Relaxed structures from a DFT study of C on As's site at the As core of the perfect 60° dislocation in GaAs (F-43m)

They can include metastable forms and reference structures, such as a clean host or a free molecule. Learned potentials proposed many of the starting structures, and made any amorphous part.

The defect in the dipole's cell (As287CGa288, charge -1), relaxed in r2SCAN:
576
Lattice="18.9511 -19.7375 -0.8986 22.6495 19.7375 0.508 0 0 16.0337" pbc="T T T"
As 24.822 -0.43 -0.227
As 23.009 -3.71 0.014
Ga 18.303 -2.887 -0.009
Ga 25.315 -2.869 0.016
Ga 23.178 -6.175 0.143
As 16.06 -3.756 0.066
As 20.648 -16.863 0.21
Ga 23.032 -16.034 0.204
As 23.192 -13.565 0.237
As 25.609 -10.28 0.233
Ga 20.928 -9.455 0.224
As 20.872 -6.994 0.165
As 27.958 -6.921 0.208
Ga 16.259 -6.193 0.222
As 30.335 -3.432 0.191
Ga 16.126 -16.032 0.269
As 16.276 -13.578 0.327
Ga 25.558 -12.774 0.253
Ga 18.582 -12.742 0.267
As 18.624 -10.286 0.269
Ga 27.954 -9.443 0.272
Ga 30.299 -5.99 0.273
Ga 14.065 -9.476 0.388
As 14.009 -7.06 0.397
Ga 11.633 -3.039 0.427
As 11.128 -0.657 0.362
As 11.768 -10.248 0.487
Ga 32.879 -2.733 0.496
Ga 9.497 -6.352 0.615
As 9.438 -3.976 0.623
As 7.174 -7.037 0.712
As 40.43 -0.436 0.665
As 33.503 -0.31 0.738
Ga 35.916 0.454 0.695
Ga 5.252 -2.873 0.821
As 36.46 2.879 0.838
Ga 8.164 0.263 1.013
Ga 1.205 0.438 1.046
Ga 32.138 3.983 1.008
Ga 34.437 7.08 0.951
As 5.726 -0.451 1.058
As 8.829 2.702 1.121
As 29.903 3.118 1.144
As 32.13 6.371 1.059
As 11.315 5.992 1.249
Ga 27.564 7.085 1.241
Ga 29.818 10.299 1.164
Ga 11.352 3.433 1.26
Ga 13.649 6.917 1.326
As 13.657 9.442 1.276
As 27.527 9.502 1.257
Ga 16.001 10.271 1.349
Ga 22.98 10.285 1.35
Ga 25.347 13.593 1.334
Ga 25.443 3.748 1.413
As 18.405 6.152 1.408
As 25.315 6.193 1.353
Ga 20.711 6.984 1.403
As 20.673 9.446 1.376
As 23.038 12.742 1.379
As 16.065 12.762 1.355
Ga 18.427 13.559 1.398
As 25.558 16.04 1.397
As 14.443 -0.55 1.544
As 16.25 2.83 1.463
As 23.209 2.862 1.505
Ga 18.551 3.684 1.492
As 18.626 16.024 1.461
Ga 21.005 16.864 1.468
Ga 16.668 0.379 1.671
Ga 23.614 0.422 1.733
As 21.359 -0.442 1.751
As 28.274 -0.352 1.775
As 19.5 -3.719 2.02
Ga 21.778 -2.885 1.984
As 26.599 -3.656 2.065
Ga 14.916 -2.937 2.07
Ga 28.945 -2.768 2.122
Ga 30.268 0.912 2.07
Ga 19.541 -16.026 2.223
Ga 22.043 -12.74 2.242
As 22.094 -10.273 2.231
Ga 24.425 -9.46 2.227
As 17.415 -7.012 2.227
As 24.388 -6.981 2.164
Ga 19.692 -6.173 2.16
Ga 26.714 -6.138 2.188
As 17.202 -16.881 2.26
As 19.711 -13.566 2.264
Ga 15.181 -12.724 2.346
As 29.119 -10.324 2.294
Ga 17.48 -9.458 2.276
As 31.476 -6.886 2.309
As 15.196 -10.292 2.377
Ga 12.868 -6.265 2.419
As 12.735 -3.855 2.415
Ga 10.64 -9.507 2.536
Ga 33.855 -6.119 2.455
As 34.019 -3.633 2.508
As 10.611 -7.114 2.603
Ga 36.459 -2.856 2.573
Ga 6.088 -6.212 2.743
Ga 8.476 -3.112 2.731
As 36.971 -0.423 2.689
Ga 39.358 0.423 2.678
As 6.171 -3.782 2.84
Ga 32.572 0.74 2.785
Ga 35.46 3.809 2.859
As 35.532 6.234 2.936
As 2.284 -0.419 3.04
As 33.171 3.096 2.98
As 9.053 -0.744 3.078
Ga 4.668 0.42 3.064
As 5.211 2.85 3.102
Ga 7.664 3.589 3.125
Ga 30.996 7.127 3.088
As 30.965 9.525 3.145
Ga 28.76 3.91 3.167
As 7.765 6.091 3.157
As 28.718 6.317 3.228
Ga 10.14 6.88 3.233
As 12.665 2.696 3.307
As 24.115 9.459 3.348
Ga 12.487 10.317 3.259
Ga 26.398 10.31 3.277
As 26.434 12.743 3.325
Ga 13.145 0.222 3.428
As 26.597 2.917 3.424
Ga 14.983 3.629 3.423
As 14.877 6.119 3.355
As 21.882 6.161 3.413
Ga 17.204 6.965 3.398
Ga 24.161 7.01 3.362
As 17.181 9.444 3.362
Ga 19.511 10.266 3.381
As 19.578 12.732 3.398
Ga 21.911 13.566 3.393
Ga 24.473 16.883 3.421
As 19.763 2.856 3.522
Ga 22.036 3.704 3.494
As 22.124 16.023 3.453
As 17.895 -0.45 3.723
Ga 20.152 0.408 3.715
Ga 27.04 0.501 3.726
As 24.82 -0.432 3.781
As 23.003 -3.71 4.021
Ga 18.322 -2.886 4.009
Ga 25.31 -2.871 4.023
As 16.086 -3.757 4.098
As 20.651 -16.866 4.217
Ga 23.035 -16.038 4.214
As 23.194 -13.569 4.244
As 25.61 -10.288 4.24
Ga 20.926 -9.455 4.232
As 20.87 -6.993 4.173
As 27.957 -6.923 4.216
Ga 16.264 -6.195 4.235
Ga 23.176 -6.174 4.151
As 30.335 -3.433 4.198
Ga 16.124 -16.031 4.278
As 16.274 -13.578 4.337
Ga 25.561 -12.786 4.26
Ga 18.58 -12.74 4.275
As 18.621 -10.284 4.276
Ga 27.954 -9.446 4.28
Ga 30.299 -5.992 4.282
Ga 14.068 -9.475 4.399
As 14.01 -7.056 4.406
Ga 11.637 -3.029 4.444
As 11.134 -0.652 4.386
As 11.782 -10.277 4.522
Ga 32.878 -2.732 4.504
Ga 9.478 -6.363 4.636
As 7.164 -7.047 4.734
As 9.457 -3.983 4.741
As 40.436 -0.436 4.671
As 33.503 -0.309 4.747
Ga 35.915 0.46 4.703
As 36.456 2.886 4.846
Ga 5.191 -2.865 4.877
Ga 32.137 3.98 5.018
Ga 34.444 7.058 4.971
As 5.719 -0.449 5.077
Ga 8.147 0.307 5.071
Ga 1.212 0.434 5.053
As 8.828 2.726 5.145
As 32.131 6.367 5.07
As 29.902 3.114 5.153
Ga 27.562 7.081 5.25
Ga 29.818 10.286 5.174
Ga 11.358 3.436 5.276
As 11.316 5.994 5.259
Ga 13.65 6.918 5.336
As 13.658 9.443 5.285
As 27.525 9.499 5.266
Ga 25.344 13.587 5.348
Ga 25.443 3.746 5.422
As 18.404 6.151 5.417
As 25.314 6.19 5.363
Ga 20.709 6.983 5.413
As 20.671 9.445 5.386
Ga 16.003 10.272 5.358
Ga 22.976 10.283 5.36
As 23.035 12.739 5.389
As 16.067 12.762 5.363
Ga 18.43 13.56 5.406
As 25.52 16.038 5.425
As 16.248 2.829 5.472
As 23.208 2.861 5.514
Ga 18.549 3.683 5.501
As 18.638 16.025 5.467
Ga 21.024 16.862 5.473
As 14.441 -0.552 5.556
Ga 16.667 0.378 5.68
Ga 23.614 0.421 5.742
As 21.359 -0.443 5.761
As 28.273 -0.354 5.783
As 19.504 -3.719 6.04
Ga 21.781 -2.885 5.998
As 26.599 -3.657 6.071
Ga 14.916 -2.939 6.091
Ga 28.944 -2.769 6.13
Ga 30.268 0.909 6.08
Ga 19.542 -16.026 6.229
Ga 22.043 -12.74 6.249
As 22.093 -10.273 6.237
Ga 24.424 -9.46 6.232
As 17.417 -7.013 6.24
As 24.387 -6.981 6.17
Ga 19.693 -6.174 6.17
Ga 26.713 -6.138 6.195
As 17.202 -16.882 6.267
As 19.712 -13.567 6.27
As 29.119 -10.326 6.304
Ga 17.481 -9.458 6.288
As 31.476 -6.887 6.317
Ga 15.18 -12.722 6.357
As 15.196 -10.29 6.39
Ga 12.868 -6.261 6.429
As 12.731 -3.85 6.436
Ga 33.855 -6.12 6.463
As 34.019 -3.633 6.513
Ga 10.64 -9.505 6.555
As 10.61 -7.11 6.617
Ga 36.461 -2.857 6.575
As 36.973 -0.424 6.693
Ga 39.36 0.422 6.684
Ga 6.086 -6.212 6.771
Ga 8.473 -3.111 6.837
Ga 32.572 0.74 6.796
As 6.168 -3.783 6.863
Ga 35.461 3.809 6.875
As 33.171 3.097 6.991
As 35.534 6.233 6.961
As 9.052 -0.741 7.107
As 2.281 -0.419 7.054
Ga 4.663 0.421 7.085
As 5.211 2.851 7.116
Ga 30.997 7.127 7.099
Ga 7.663 3.591 7.154
Ga 28.76 3.911 7.175
As 7.765 6.091 7.174
As 28.719 6.317 7.237
Ga 10.141 6.877 7.246
As 30.966 9.526 7.158
As 12.663 2.69 7.32
Ga 12.487 10.316 7.268
Ga 26.397 10.309 7.288
As 26.433 12.742 7.338
Ga 13.141 0.215 7.443
As 26.597 2.917 7.432
Ga 14.98 3.626 7.434
As 14.876 6.116 7.364
As 21.882 6.16 7.422
Ga 17.203 6.963 7.407
Ga 24.161 7.01 7.371
As 17.18 9.443 7.371
As 24.115 9.458 7.357
Ga 19.51 10.265 7.39
As 19.577 12.732 7.408
Ga 21.91 13.565 7.404
As 19.761 2.855 7.531
Ga 22.035 3.703 7.503
As 22.121 16.022 7.472
Ga 24.467 16.882 7.458
As 17.892 -0.451 7.732
Ga 20.15 0.406 7.724
Ga 27.04 0.501 7.735
As 24.821 -0.432 7.79
As 23.01 -3.711 8.03
Ga 18.31 -2.887 8.025
Ga 25.315 -2.87 8.032
As 16.07 -3.756 8.125
As 20.649 -16.863 8.226
Ga 23.033 -16.035 8.225
As 25.608 -10.281 8.247
Ga 20.928 -9.455 8.24
As 20.872 -6.994 8.182
As 27.957 -6.921 8.224
Ga 16.26 -6.193 8.245
Ga 23.178 -6.175 8.159
As 30.335 -3.432 8.206
Ga 16.126 -16.032 8.285
As 16.276 -13.578 8.345
As 23.193 -13.565 8.253
Ga 25.558 -12.775 8.268
Ga 18.582 -12.742 8.283
As 18.624 -10.286 8.285
Ga 27.954 -9.444 8.288
Ga 30.299 -5.991 8.29
Ga 14.063 -9.469 8.409
As 14.007 -7.051 8.417
As 11.137 -0.658 8.411
Ga 11.621 -3.046 8.482
Ga 32.88 -2.733 8.511
As 11.771 -10.249 8.554
Ga 9.495 -6.342 8.661
As 40.431 -0.437 8.68
Ga 35.917 0.454 8.71
As 7.174 -7.037 8.753
As 9.436 -3.969 8.85
As 33.504 -0.311 8.754
Ga 5.236 -2.871 8.923
As 36.46 2.878 8.855
Ga 32.138 3.985 9.028
Ga 34.439 7.08 8.99
As 5.716 -0.449 9.095
Ga 8.149 0.272 9.116
Ga 1.207 0.437 9.064
As 32.131 6.373 9.081
As 8.825 2.703 9.168
As 29.903 3.121 9.164
Ga 29.819 10.299 9.185
Ga 11.351 3.422 9.291
As 11.314 5.985 9.271
Ga 13.646 6.913 9.345
Ga 27.564 7.085 9.259
As 13.656 9.44 9.293
As 27.527 9.502 9.276
Ga 25.444 3.748 9.43
As 18.403 6.149 9.425
As 25.316 6.192 9.371
Ga 20.709 6.982 9.422
As 20.671 9.445 9.395
Ga 16 10.269 9.366
Ga 22.978 10.284 9.371
As 23.036 12.74 9.399
As 16.065 12.76 9.372
Ga 18.427 13.558 9.414
Ga 25.345 13.591 9.362
As 16.245 2.824 9.482
As 23.209 2.862 9.522
Ga 18.546 3.681 9.51
As 18.627 16.024 9.474
As 25.548 16.039 9.45
Ga 21.007 16.863 9.482
As 14.434 -0.555 9.568
Ga 16.661 0.373 9.69
As 21.361 -0.443 9.768
As 28.274 -0.351 9.792
Ga 23.615 0.422 9.75
As 19.511 -3.72 10.045
Ga 21.785 -2.885 10.005
As 26.601 -3.655 10.081
Ga 14.871 -2.943 10.117
Ga 28.946 -2.766 10.139
Ga 30.268 0.914 10.086
Ga 19.542 -16.025 10.239
As 22.094 -10.271 10.246
Ga 24.425 -9.457 10.242
As 17.417 -7.015 10.248
As 24.388 -6.979 10.179
Ga 19.693 -6.175 10.179
Ga 26.714 -6.137 10.204
As 17.202 -16.882 10.276
As 19.712 -13.566 10.279
Ga 22.043 -12.738 10.258
As 29.119 -10.322 10.311
Ga 17.482 -9.459 10.294
As 31.476 -6.886 10.325
Ga 15.182 -12.721 10.365
As 15.197 -10.289 10.396
Ga 12.847 -6.239 10.427
Ga 33.854 -6.12 10.471
As 12.68 -3.836 10.504
As 34.017 -3.633 10.523
Ga 10.627 -9.439 10.587
Ga 36.457 -2.858 10.586
As 10.582 -7.037 10.685
As 36.972 -0.426 10.703
Ga 39.357 0.422 10.693
Ga 6.079 -6.209 10.793
Ga 32.572 0.739 10.802
As 6.222 -3.79 10.908
Ga 35.463 3.804 10.88
As 33.172 3.095 10.999
As 35.538 6.226 10.963
Ga 8.577 -3.241 11.114
As 2.276 -0.419 11.062
Ga 4.66 0.422 11.102
As 5.21 2.855 11.125
Ga 31 7.14 11.109
As 9.023 -0.8 11.15
Ga 7.659 3.606 11.156
Ga 28.761 3.919 11.185
As 7.762 6.103 11.178
As 28.723 6.327 11.246
As 30.971 9.539 11.167
As 12.652 2.662 11.333
Ga 10.14 6.882 11.252
Ga 12.487 10.317 11.276
Ga 26.4 10.311 11.299
As 26.43 12.74 11.349
As 26.599 2.923 11.441
Ga 14.969 3.611 11.442
As 14.871 6.106 11.373
As 21.883 6.161 11.431
Ga 17.198 6.957 11.415
Ga 24.162 7.012 11.38
As 17.177 9.439 11.379
As 24.117 9.458 11.367
Ga 19.507 10.262 11.398
As 19.572 12.729 11.415
Ga 21.904 13.564 11.412
Ga 13.112 0.173 11.459
As 19.763 2.855 11.539
Ga 22.036 3.704 11.511
As 22.106 16.021 11.475
Ga 24.447 16.885 11.455
As 17.895 -0.452 11.739
Ga 20.152 0.407 11.731
Ga 27.042 0.505 11.743
As 24.822 -0.429 11.798
As 23.011 -3.709 12.04
Ga 18.32 -2.887 12.026
Ga 25.316 -2.868 12.041
As 16.086 -3.763 12.111
As 20.649 -16.863 12.235
Ga 23.032 -16.032 12.232
Ga 20.928 -9.455 12.249
As 20.873 -6.994 12.19
As 27.958 -6.92 12.233
Ga 23.179 -6.174 12.168
As 30.336 -3.432 12.215
Ga 16.126 -16.032 12.294
As 23.192 -13.563 12.262
Ga 25.558 -12.774 12.277
Ga 18.582 -12.741 12.292
As 18.624 -10.286 12.294
As 25.609 -10.279 12.257
Ga 27.954 -9.442 12.296
Ga 16.254 -6.201 12.252
Ga 30.299 -5.99 12.298
As 16.277 -13.578 12.353
Ga 14.067 -9.463 12.414
As 13.997 -7.047 12.416
As 11.109 -0.716 12.422
As 11.782 -10.266 12.538
Ga 11.317 -3.169 12.527
Ga 32.879 -2.733 12.521
Ga 9.488 -5.94 12.669
C 9.491 -3.963 12.721
As 40.429 -0.437 12.689
Ga 35.916 0.453 12.719
As 7.247 -6.971 12.752
As 33.503 -0.31 12.763
Ga 5.175 -2.883 12.906
As 36.46 2.878 12.863
Ga 32.138 3.983 13.034
Ga 34.442 7.067 12.987
As 5.717 -0.459 13.099
Ga 8.161 0.323 13.111
Ga 1.204 0.437 13.072
As 32.132 6.37 13.086
As 8.829 2.741 13.166
As 29.903 3.119 13.17
Ga 29.855 10.356 13.191
Ga 11.352 3.437 13.292
As 11.316 5.995 13.276
Ga 27.577 7.109 13.267
As 13.657 9.443 13.301
As 27.558 9.534 13.283
Ga 25.448 3.758 13.439
As 18.403 6.149 13.433
As 25.327 6.206 13.379
Ga 13.648 6.917 13.352
Ga 20.708 6.982 13.429
As 20.669 9.444 13.402
Ga 16.001 10.271 13.374
Ga 22.975 10.282 13.377
As 23.029 12.737 13.407
As 16.064 12.761 13.38
Ga 18.426 13.558 13.423
Ga 25.335 13.587 13.368
As 25.504 16.035 13.447
As 16.248 2.825 13.488
As 23.214 2.868 13.53
Ga 18.548 3.681 13.517
As 18.626 16.023 13.484
Ga 21.006 16.863 13.491
As 14.441 -0.551 13.567
Ga 16.667 0.375 13.694
As 21.362 -0.44 13.777
As 28.274 -0.351 13.8
Ga 23.617 0.426 13.759
Ga 21.785 -2.883 14.013
As 19.509 -3.719 14.051
As 26.601 -3.655 14.09
Ga 14.869 -2.942 14.069
Ga 28.946 -2.766 14.148
Ga 30.268 0.914 14.095
Ga 19.541 -16.025 14.247
As 24.389 -6.979 14.188
Ga 19.693 -6.174 14.186
Ga 26.715 -6.137 14.213
As 17.202 -16.882 14.285
As 19.712 -13.566 14.289
Ga 22.043 -12.738 14.267
As 22.094 -10.271 14.256
As 29.119 -10.321 14.32
Ga 17.483 -9.459 14.304
Ga 24.425 -9.457 14.251
As 17.417 -7.015 14.254
As 31.476 -6.886 14.334
Ga 15.182 -12.721 14.371
As 15.198 -10.289 14.401
As 12.69 -3.866 14.414
Ga 8.661 -3.28 14.437
Ga 10.62 -9.447 14.535
Ga 12.856 -6.268 14.454
Ga 33.855 -6.12 14.48
As 34.017 -3.633 14.532
As 10.573 -7.044 14.569
Ga 36.457 -2.858 14.596
As 36.971 -0.426 14.712
Ga 39.357 0.422 14.703
Ga 6.087 -6.192 14.755
As 6.281 -3.775 14.826
Ga 32.572 0.74 14.811
Ga 35.463 3.804 14.888
As 33.172 3.095 15.006
As 35.537 6.227 14.968
As 9.063 -0.842 15.066
As 2.273 -0.418 15.07
Ga 4.656 0.423 15.09
As 5.209 2.855 15.13
Ga 30.999 7.136 15.112
Ga 7.659 3.61 15.162
Ga 28.761 3.917 15.191
As 7.762 6.105 15.188
As 30.966 9.535 15.171
As 12.667 2.694 15.331
As 28.722 6.324 15.253
Ga 10.14 6.883 15.259
Ga 12.487 10.318 15.284
Ga 26.404 10.316 15.299
Ga 13.139 0.219 15.449
As 26.599 2.922 15.449
Ga 14.983 3.628 15.448
As 14.877 6.117 15.38
As 21.884 6.162 15.437
Ga 17.203 6.964 15.423
Ga 24.163 7.014 15.386
As 17.179 9.443 15.388
As 24.12 9.462 15.372
Ga 19.509 10.264 15.406
As 19.573 12.731 15.425
As 26.438 12.747 15.351
Ga 21.905 13.564 15.421
As 19.763 2.856 15.546
Ga 22.036 3.706 15.518
As 22.104 16.022 15.487
Ga 24.443 16.885 15.466
As 17.893 -0.45 15.747
Ga 20.152 0.407 15.739
Ga 27.041 0.504 15.751
